Relaxed structures from a DFT study of the aqueous cleavage of the Zn-O bond of Zn(OH)(H2O)2-OIn(OH)2(H2O) (a cluster model of an oxide of In, Ga, Zn or Sn, such as IGZO or ITO) by HF; 3 further explicit waters

They can include metastable forms and fragments. Learned potentials proposed many of the starting structures.

The reactants' complex (1 F, 16 H, 1 In, 10 O and 1 Zn atoms, singlet), relaxed in B3LYP-D4 in a continuum of water:
29
pbc="F F F"
O 1.523 2.027 1.116
In 0.24 2.086 -0.546
O -0.67 3.899 -0.848
O 1.21 1.183 -2.138
O -1.157 0.685 0.193
Zn -0.485 -0.727 1.384
O 0.412 0.41 2.797
O -1.889 -1.975 1.978
O 1.009 -1.689 0.425
F -3.314 -2.538 0.123
O -2.363 -0.957 -1.657
O 0.357 -1.374 -2.129
O 3.14 -0.094 0.753
H 1.851 2.903 1.369
H -0.309 4.31 -1.648
H 1.03 1.667 -2.958
H 0.906 1.125 2.267
H 1.076 -0.049 3.336
H 0.674 -0.432 -2.209
H -2.531 -2.26 1.173
H 0.794 -1.651 -0.557
H -1.648 0.248 -0.542
H 3.656 0.008 -0.061
H -3.036 -0.73 -2.315
H -2.794 -1.597 -1.013
H -0.621 -1.293 -2.062
H -1.554 -2.789 2.383
H 1.85 -1.157 0.527
H 2.645 0.762 0.861

The products' complex (1 F, 16 H, 1 In, 10 O and 1 Zn atoms, singlet), relaxed in B3LYP-D4 in a continuum of water:
29
pbc="F F F"
O 0.156 0.226 -1.728
In 1.62 1.311 -0.682
O 3.108 0.05 0.024
O 2.379 2.859 -1.807
O 0.612 1.878 1.068
Zn -2.016 -0.77 1.094
O -0.252 -0.423 1.983
O -1.915 -2.596 0.212
O -2.131 0.462 -0.486
F -3.488 -0.642 2.264
O -1.759 2.939 0.482
O 0.19 -2.389 -1.337
O 1.679 -2 1.013
H 0.125 0.503 -2.657
H 3.708 -0.21 -0.692
H 1.646 3.339 -2.222
H 0.459 -1.057 1.669
H 0.089 0.489 1.714
H 0.208 -1.416 -1.583
H -1.803 -3.337 0.828
H -1.278 0.381 -1.025
H 1.2 2.37 1.662
H 1.236 -2.33 0.203
H -0.852 2.64 0.775
H -2.248 3.119 1.299
H 0.303 -2.892 -2.157
H -1.131 -2.626 -0.419
H -2.129 1.405 -0.162
H 2.283 -1.284 0.667

An intermediate (1 F, 16 H, 1 In, 10 O and 1 Zn atoms, singlet), relaxed in B3LYP-D4 in a continuum of water:
29
pbc="F F F"
O -0.832 1.621 1.008
In -1.733 0.274 -0.334
O -3.533 0.499 -1.286
O -0.502 1.207 -2.028
O -0.461 -1.414 -0.391
Zn 0.487 -1.751 1.338
O 1.138 0.149 1.897
O -0.993 -2.204 2.5
O -2.771 -0.734 1.415
F 2.133 -2.7 1.084
O 0.352 3.366 -0.626
O 3.467 -1.216 -0.635
O 1.436 -0.679 -2.337
H -1.438 1.877 1.72
H -3.387 0.923 -2.146
H -0.128 2.06 -1.684
H 0.274 0.62 -2.218
H 0.424 0.804 1.601
H -0.108 2.861 0.1
H -0.819 -1.991 3.428
H -3.517 -1.29 1.144
H -2.105 -1.353 1.92
H 3.795 -0.445 -0.148
H 2.232 -0.829 -1.759
H -0.174 4.169 -0.757
H 1.954 0.414 1.444
H 3.016 -1.782 0.046
H 0.18 -1.318 -1.127
H 1.613 -1.137 -3.171
